Relaxed point defects in NbSbOs (F-43m)

Each is one defect in a periodic cell, named by the atoms that it adds and removes. Nearby atoms may have rearranged, and its site needn't be the most stable one. Unless it was free, the lattice is the bulk crystal's, which may come from another functional.

One interstitial Nb atom (Nb37Os36Sb36, charge +4, atomic moments summing to 0.9 μB), relaxed in r2SCAN:
109
Lattice="0 -6.1999 12.3999 12.3999 0 6.1999 -6.1999 12.3999 0" pbc="T T T"
Sb -3.097 6.205 0.03
Os 1.542 1.56 1.558
Os -1.54 4.654 1.553
Sb -0.01 0.005 3.082
Nb 3.105 0.007 3.102
Sb 6.195 0.001 3.099
Nb 0.007 3.101 3.082
Sb 3.11 3.102 3.09
Nb -3.095 6.204 3.109
Sb -0.008 6.214 3.106
Sb -3.099 9.299 3.116
Nb -0.001 9.304 3.109
Os 4.653 1.564 4.649
Os 1.579 4.683 4.622
Os 4.65 7.759 4.645
Os 1.545 10.854 4.647
Os 1.548 -1.547 4.655
Os -1.553 1.553 4.692
Os -1.551 7.756 4.667
Nb 0.069 -0.065 6.133
Sb 0.074 3.183 6.113
Sb 3.127 0.013 6.2
Nb 6.212 0.001 6.196
Sb 9.302 -0.001 6.189
Nb 12.393 -0.001 6.205
Nb 3.127 3.101 6.2
Sb 6.213 3.096 6.2
Nb 9.309 3.094 6.2
Sb -3.102 6.224 6.212
Nb -0.001 6.223 6.205
Sb 3.11 6.209 6.206
Nb 6.201 6.204 6.204
Nb -3.095 9.304 6.211
Sb -0.001 9.315 6.203
Nb 3.095 9.301 6.197
Sb 6.187 9.296 6.212
Os 4.645 -1.537 7.75
Os 1.512 1.545 7.74
Os 7.763 1.552 7.747
Os -1.562 4.614 7.747
Os 4.655 4.642 7.742
Os 1.54 7.746 7.739
Nb -1.525 1.574 7.776
Os -4.657 7.752 7.764
Os 7.752 7.759 7.758
Os 4.64 10.854 7.755
Nb -0.002 -3.122 9.303
Sb 3.105 -3.096 9.295
Nb 3.122 0 9.297
Sb 6.204 0.003 9.287
Nb 9.298 -0.008 9.286
Sb 3.111 3.095 9.294
Nb 6.207 3.094 9.296
Sb 9.309 3.096 9.283
Nb -3.102 6.217 9.305
Sb -0.008 6.211 9.295
Nb 3.103 6.198 9.299
Sb 6.194 6.203 9.297
Nb -0.007 9.291 9.291
Sb 3.096 9.286 9.288
Nb 6.193 9.299 9.304
Sb 0.072 -0.088 9.376
Sb -3.196 3.177 9.376
Nb 0.069 3.167 9.372
Os 7.718 -1.583 10.816
Os -1.563 1.543 10.813
Os 4.65 1.543 10.841
Os 7.745 4.656 10.848
Os -1.564 7.742 10.841
Os 1.575 -1.572 10.878
Os -4.684 4.679 10.883
Os 1.562 4.665 10.866
Os 4.645 7.749 10.853
Sb 9.222 -0.079 12.322
Nb 9.23 3.167 12.334
Sb -0.007 -3.108 12.399
Nb 3.101 -3.105 12.402
Sb 6.186 -3.112 12.394
Nb 9.292 -3.119 12.393
Nb -0.001 0 12.422
Sb 3.1 0.009 12.407
Nb 6.19 -0.01 12.392
Nb -3.102 3.099 12.427
Sb -0.015 3.097 12.413
Nb 3.097 3.095 12.405
Sb 6.176 3.089 12.403
Sb -3.102 6.209 12.413
Nb -0.005 6.199 12.406
Sb 3.103 6.199 12.411
Nb 6.193 6.194 12.406
Sb 6.189 9.279 12.409
Os 7.743 -4.648 13.945
Os 4.655 -1.543 13.94
Os 10.846 -1.509 13.947
Os 7.786 1.549 13.945
Os 1.535 1.55 13.944
Os -1.564 4.647 13.955
Os 4.645 4.638 13.955
Nb 6.201 -3.102 15.491
Sb 9.303 -3.121 15.485
Nb 3.101 0.003 15.496
Sb 6.177 0.006 15.492
Sb 3.083 3.096 15.499
Nb 6.173 3.096 15.504
Nb 3.093 6.191 15.501
Sb 6.185 6.195 15.496
Nb 9.23 -0.066 15.566
Os 10.85 -4.645 17.041
Os 7.753 -1.547 17.049

Os in place of one Sb atom (Nb36Os37Sb35, charge +3), relaxed in r2SCAN:
108
Lattice="0 -6.1999 12.3999 12.3999 0 6.1999 -6.1999 12.3999 0" pbc="T T T"
Nb -6.193 12.396 0.003
Os -1.552 4.642 1.553
Os 1.692 1.691 1.69
Nb 3.102 -0.051 3.1
Sb 0.012 0.01 3.095
Sb 6.187 0.018 3.1
Nb -0.044 3.094 3.099
Os 3.1 3.102 3.101
Nb -3.104 6.184 3.099
Sb 0.01 6.181 3.102
Sb -3.097 9.269 3.099
Nb 0.002 9.299 3.105
Os 4.508 1.692 4.509
Os 1.686 4.508 4.511
Os 1.557 -1.55 4.642
Os -1.555 1.55 4.642
Os -1.534 7.729 4.656
Os 4.641 7.757 4.651
Os 1.534 10.876 4.658
Nb 0.004 -0.002 6.199
Sb 3.099 0.015 6.185
Nb 6.196 0.003 6.197
Sb 9.299 0.015 6.199
Sb 0.007 3.097 6.188
Nb 3.098 3.099 6.247
Sb 6.183 3.099 6.188
Nb 9.303 3.096 6.2
Sb -3.108 6.189 6.191
Nb 0 6.197 6.2
Sb 3.094 6.187 6.188
Nb 6.199 6.196 6.201
Sb 9.3 6.197 6.198
Sb -6.199 9.299 6.195
Nb -3.094 9.294 6.189
Sb -0.002 9.303 6.188
Nb 3.099 9.306 6.201
Sb 6.204 9.299 6.204
Os 4.657 -1.532 7.728
Os 7.725 1.544 7.734
Os -1.54 4.657 7.734
Os 1.541 7.744 7.732
Os 7.745 7.742 7.747
Os -4.642 7.753 7.741
Os 4.656 10.868 7.74
Os 1.555 1.557 7.752
Os 4.639 4.646 7.752
Nb 0.017 -3.099 9.298
Sb 3.108 -3.094 9.274
Sb 0.001 0.002 9.303
Nb 3.103 0.002 9.301
Sb 6.185 0.002 9.3
Nb 9.293 0 9.298
Sb -3.105 3.104 9.296
Nb 0.002 3.101 9.305
Sb 3.098 3.098 9.329
Nb 6.187 3.095 9.306
Sb 9.271 3.091 9.294
Nb -3.095 6.201 9.295
Sb 0.004 6.196 9.301
Nb 3.099 6.201 9.304
Sb 6.193 6.198 9.301
Nb 0 9.301 9.295
Sb 3.091 9.309 9.294
Nb 6.201 9.294 9.296
Os 1.561 -1.549 10.85
Os -1.553 1.554 10.85
Os 7.741 4.644 10.847
Os -1.55 7.758 10.846
Os 4.643 7.761 10.842
Os 7.73 -1.539 10.858
Os 4.654 1.538 10.874
Os -4.655 4.668 10.862
Os 1.548 4.656 10.859
Sb 0.019 -3.099 12.413
Nb 3.105 -3.1 12.355
Sb 6.19 -3.097 12.411
Nb 9.305 -3.097 12.401
Nb 0.002 -0.001 12.403
Sb 3.102 -0.011 12.419
Nb 6.2 0 12.404
Sb 9.3 -0.004 12.405
Nb -3.1 3.093 12.403
Sb -0.003 3.1 12.402
Nb 3.101 3.105 12.416
Sb 6.191 3.109 12.41
Nb 9.297 3.095 12.399
Sb -3.097 6.212 12.411
Nb 0.004 6.201 12.404
Sb 3.103 6.206 12.402
Nb 6.2 6.201 12.398
Os 10.858 -1.546 13.947
Os 7.732 1.541 13.946
Os 7.753 -4.64 13.957
Os 1.552 1.552 13.964
Os -1.553 4.651 13.958
Os 4.648 4.661 13.958
Os 4.511 -1.688 14.09
Nb 6.248 -3.099 15.501
Sb 9.328 -3.098 15.503
Nb 3.101 0.049 15.505
Sb 6.185 -0.01 15.503
Nb 9.305 -0.001 15.5
Sb 3.094 3.129 15.51
Nb 6.202 3.104 15.505
Nb 3.109 6.213 15.506
Sb 6.209 6.211 15.495
Os 7.751 -1.555 17.045
Os 10.874 -4.651 17.067

One interstitial Os atom (Nb36Os37Sb36, charge +2), relaxed in r2SCAN:
109
Lattice="0 -6.1999 12.3999 12.3999 0 6.1999 -6.1999 12.3999 0" pbc="T T T"
Os 1.542 1.557 1.568
Os -1.546 4.655 1.551
Sb -0.011 0.007 3.106
Nb 3.105 -0.004 3.102
Sb 6.198 0.001 3.098
Nb 0.007 3.107 3.099
Sb 3.114 3.105 3.092
Nb -3.1 6.202 3.098
Sb 0.002 6.212 3.094
Sb -3.09 9.292 3.099
Nb 0.002 9.3 3.099
Os 1.563 -1.567 4.636
Os 1.585 4.685 4.617
Os 4.659 7.763 4.641
Os 1.547 10.854 4.647
Os -1.551 1.554 4.709
Os 4.648 1.553 4.654
Os -1.547 7.745 4.658
Sb 0.072 3.173 6.13
Nb 0.043 -0.044 6.158
Sb 3.096 0.009 6.204
Nb 6.201 -0.002 6.2
Sb 9.298 0.002 6.194
Nb 12.385 0.013 6.219
Nb 3.109 3.104 6.193
Sb 6.199 3.09 6.209
Nb 9.299 3.096 6.207
Sb -3.096 6.2 6.21
Nb 0.008 6.204 6.195
Sb 3.113 6.212 6.195
Nb 6.201 6.199 6.202
Nb -3.095 9.292 6.199
Sb -0.003 9.306 6.198
Nb 3.1 9.301 6.198
Sb 6.188 9.304 6.213
Os 4.638 -1.544 7.746
Os -1.551 1.551 7.748
Os 1.492 1.552 7.749
Os 4.644 4.645 7.747
Os 1.541 7.742 7.738
Os 7.756 7.756 7.745
Os 7.759 1.548 7.756
Os -1.551 4.594 7.75
Os -4.653 7.75 7.756
Os 4.638 10.859 7.759
Nb 0.006 -3.107 9.307
Sb 3.106 -3.107 9.3
Nb 3.106 -0.007 9.305
Sb 6.193 -0.003 9.288
Nb 9.295 -0.007 9.297
Nb 0.046 3.139 9.343
Sb 3.1 3.089 9.292
Nb 6.2 3.1 9.298
Sb 9.309 3.095 9.301
Nb -3.105 6.201 9.307
Sb -0.006 6.194 9.291
Nb 3.105 6.199 9.302
Sb 6.19 6.21 9.291
Nb -0.011 9.281 9.285
Sb 3.095 9.286 9.289
Nb 6.203 9.297 9.3
Sb 0.069 -0.07 9.368
Sb -3.172 3.171 9.371
Os 7.717 -1.583 10.817
Os 4.651 1.546 10.847
Os -1.551 1.552 10.791
Os 7.733 4.668 10.833
Os -1.556 7.733 10.843
Os 1.581 -1.579 10.881
Os -4.684 4.685 10.885
Os 1.567 4.663 10.863
Os 4.647 7.757 10.856
Sb 9.229 -0.073 12.328
Sb -0.001 -3.105 12.407
Nb 3.115 -3.115 12.414
Sb 6.192 -3.116 12.395
Nb 9.297 -3.11 12.397
Sb 12.394 -3.1 12.41
Sb -3.091 0.007 12.399
Nb 0.007 -0.004 12.405
Sb 3.107 0.001 12.406
Nb 6.201 -0.008 12.393
Nb -3.104 3.105 12.408
Sb -0.01 3.094 12.396
Nb 3.108 3.099 12.403
Sb 6.2 3.09 12.404
Nb 9.259 3.145 12.359
Sb -3.105 6.207 12.415
Nb 0.006 6.197 12.406
Sb 3.108 6.199 12.409
Nb 6.198 6.201 12.4
Os 7.755 -4.645 13.949
Os 4.666 -1.542 13.944
Os 1.544 1.556 13.938
Os 7.808 1.553 13.947
Os -1.551 4.648 13.946
Os 10.85 -1.492 13.95
Os 4.656 4.643 13.953
Nb 6.203 -3.105 15.504
Sb 9.305 -3.097 15.492
Nb 3.12 0.015 15.486
Sb 6.205 0.01 15.492
Nb 9.258 -0.044 15.542
Sb 3.093 3.102 15.497
Nb 6.197 3.105 15.505
Nb 3.101 6.199 15.501
Sb 6.187 6.207 15.502
Os 10.847 -4.637 17.046
Os 7.736 -1.564 17.066

One Nb vacancy (Nb35Os36Sb36, charge -5), loosely relaxed in r2SCAN:
107
Lattice="0 -6.1999 12.3999 12.3999 0 6.1999 -6.1999 12.3999 0" pbc="T T T"
Os -1.535 4.656 1.533
Os 1.671 1.674 1.669
Sb 0.006 -0.004 2.946
Nb 3.102 0.024 3.1
Sb 6.191 0.003 3.106
Nb 0.034 3.102 3.091
Nb -3.095 6.198 3.085
Sb 0.003 6.2 3.099
Nb 3.116 6.231 3.121
Sb -3.11 9.306 3.09
Nb 0 9.315 3.104
Sb 3.152 3.16 3.154
Os 1.541 -1.541 4.646
Os -1.531 1.54 4.629
Os -1.557 7.758 4.643
Os 4.682 1.577 4.678
Os 1.568 4.686 4.676
Os 4.66 7.772 4.668
Os 1.544 10.868 4.665
Nb 0.011 -0.004 6.148
Sb 3.119 -0.002 6.187
Nb 6.241 0.002 6.209
Sb 9.444 0.002 6.201
Nb -3.081 3.085 6.168
Sb 0.018 3.09 6.174
Nb 3.121 3.111 6.214
Sb 6.223 3.135 6.213
Nb 9.311 3.104 6.172
Sb -3.101 6.195 6.199
Nb -0.001 6.202 6.196
Sb 3.11 6.225 6.22
Nb 6.204 6.249 6.21
Nb -3.116 9.296 6.199
Sb -0.002 9.3 6.203
Nb 3.099 9.307 6.231
Sb 6.203 9.449 6.206
Os 7.754 1.546 7.74
Os 1.568 1.551 7.74
Os -1.526 4.631 7.716
Os -4.667 7.735 7.746
Os 7.742 7.752 7.741
Os 4.638 -1.559 7.76
Os 4.65 4.66 7.769
Os 1.516 7.726 7.769
Os 4.529 10.729 7.872
Sb -3.047 3.048 9.241
Nb -0.026 -3.109 9.296
Sb 3.079 -3.118 9.304
Sb 0.013 -0.023 9.265
Nb 3.098 -0.016 9.304
Sb 6.2 -0.001 9.295
Nb 9.302 -0.026 9.289
Nb 0.014 3.08 9.288
Sb 3.104 3.093 9.305
Nb 6.216 3.095 9.298
Sb 9.319 3.095 9.28
Nb -3.11 6.168 9.297
Sb -0.027 6.18 9.309
Nb 3.089 6.184 9.32
Sb 6.202 6.212 9.32
Nb -0.031 9.279 9.312
Nb 6.173 9.299 9.301
Sb 3.04 9.245 9.351
Os -4.53 4.526 10.728
Os -1.523 1.518 10.825
Os 4.648 1.553 10.848
Os 1.539 4.632 10.849
Os 7.76 4.639 10.839
Os 1.541 -1.551 10.853
Os 7.713 -1.563 10.864
Os -1.571 7.733 10.86
Os 4.624 7.722 10.882
Sb 0.001 -3.245 12.396
Nb 3.09 -3.103 12.426
Sb 6.161 -3.1 12.401
Nb 9.278 -3.109 12.399
Sb -3.094 0.007 12.396
Nb 0.01 -0.041 12.397
Sb 3.094 -0.002 12.4
Nb 6.195 0.003 12.396
Sb 9.298 -0.002 12.361
Nb -3.099 3.098 12.372
Sb -0.014 3.079 12.402
Nb 3.105 3.102 12.415
Sb 6.2 3.104 12.401
Sb -3.254 6.193 12.403
Nb -0.051 6.189 12.402
Sb 3.064 6.186 12.422
Nb 6.198 6.189 12.44
Sb 6.196 9.292 12.391
Os 7.71 -4.636 13.938
Os 10.837 -1.537 13.909
Os 7.763 1.536 13.913
Os -1.554 4.66 13.942
Os 4.665 -1.511 13.961
Os 1.56 1.562 13.96
Os 4.653 4.66 13.952
Sb 9.247 -3.048 15.446
Nb 6.201 -3.079 15.508
Sb 6.202 0.038 15.499
Nb 9.309 -0.001 15.477
Sb 3.103 3.119 15.518
Nb 6.227 3.108 15.502
Nb 3.098 6.223 15.509
Sb 6.196 6.196 15.644
Os 10.73 -4.527 16.929
Os 7.74 -1.509 17.036

One Nb vacancy (Nb35Os36Sb36, charge -4, atomic moments summing to 0.8 μB), relaxed in r2SCAN:
107
Lattice="0 -6.1999 12.3999 12.3999 0 6.1999 -6.1999 12.3999 0" pbc="T T T"
Os -1.526 4.649 1.529
Os 1.678 1.657 1.651
Sb 0.01 -0.008 2.944
Nb 3.104 0.014 3.101
Sb 6.193 0 3.105
Nb 0.039 3.089 3.083
Sb 3.148 3.148 3.143
Nb -3.088 6.189 3.086
Sb 0.003 6.193 3.1
Nb 3.112 6.225 3.114
Sb -3.106 9.299 3.102
Nb 0.004 9.308 3.109
Os 1.545 -1.54 4.65
Os -1.526 1.537 4.63
Os 4.678 1.577 4.672
Os 1.57 4.676 4.669
Os -1.551 7.748 4.65
Os 4.66 7.766 4.658
Os 1.545 10.864 4.667
Nb 0.009 -0.004 6.155
Sb 3.118 0.001 6.189
Nb 6.238 0.001 6.204
Sb 9.453 -0.003 6.197
Nb -3.081 3.086 6.173
Sb 0.011 3.094 6.179
Nb 3.119 3.108 6.214
Sb 6.226 3.125 6.21
Nb 9.32 3.093 6.166
Sb -3.1 6.194 6.201
Nb 0.003 6.195 6.2
Sb 3.111 6.219 6.216
Nb 6.209 6.231 6.206
Nb -3.111 9.299 6.199
Sb 0 9.297 6.205
Nb 3.1 9.305 6.226
Sb 6.195 9.394 6.216
Os 7.76 1.54 7.733
Os 1.564 1.553 7.74
Os -1.542 4.633 7.735
Os -4.658 7.736 7.746
Os 7.751 7.747 7.746
Os 4.646 -1.555 7.758
Os 4.654 4.658 7.766
Os 1.521 7.726 7.77
Os 4.54 10.721 7.863
Nb -0.022 -3.104 9.295
Sb 3.081 -3.107 9.303
Sb 0.006 -0.015 9.271
Nb 3.098 -0.013 9.302
Sb 6.206 0.001 9.293
Nb 9.312 -0.032 9.282
Sb -3.082 3.083 9.277
Nb 0.006 3.083 9.29
Sb 3.105 3.093 9.304
Nb 6.222 3.091 9.293
Sb 9.323 3.089 9.277
Nb -3.114 6.189 9.306
Sb -0.022 6.18 9.31
Nb 3.093 6.179 9.317
Sb 6.204 6.208 9.316
Sb 3.05 9.246 9.345
Nb -0.026 9.284 9.309
Nb 6.183 9.299 9.305
Os -1.542 1.535 10.827
Os 4.652 1.552 10.848
Os -4.592 4.592 10.795
Os 7.763 4.64 10.841
Os 7.721 -1.562 10.858
Os 1.538 -1.547 10.852
Os 1.538 4.631 10.852
Os -1.568 7.736 10.851
Os 4.627 7.723 10.878
Sb 0.005 -3.25 12.391
Nb 3.091 -3.101 12.418
Sb 6.167 -3.099 12.398
Nb 9.284 -3.106 12.398
Sb -3.093 0 12.396
Nb 0.006 -0.037 12.394
Sb 3.096 -0.002 12.397
Nb 6.2 0.002 12.396
Sb 9.295 0.005 12.365
Nb -3.106 3.101 12.397
Sb -0.013 3.078 12.401
Nb 3.103 3.095 12.41
Sb 6.203 3.103 12.398
Sb -3.193 6.201 12.411
Nb -0.034 6.189 12.404
Sb 3.072 6.185 12.42
Nb 6.201 6.19 12.425
Sb 6.197 9.295 12.394
Os 7.715 -4.638 13.937
Os 10.833 -1.533 13.914
Os 7.761 1.553 13.929
Os -1.552 4.647 13.944
Os 4.663 -1.516 13.958
Os 1.555 1.553 13.957
Os 4.654 4.649 13.951
Sb 9.254 -3.054 15.449
Nb 6.201 -3.084 15.504
Sb 6.203 0.032 15.498
Nb 9.304 0.009 15.481
Sb 3.096 3.114 15.514
Nb 6.206 3.115 15.51
Nb 3.096 6.216 15.509
Sb 6.187 6.205 15.593
Os 10.742 -4.539 16.921
Os 7.742 -1.515 17.033
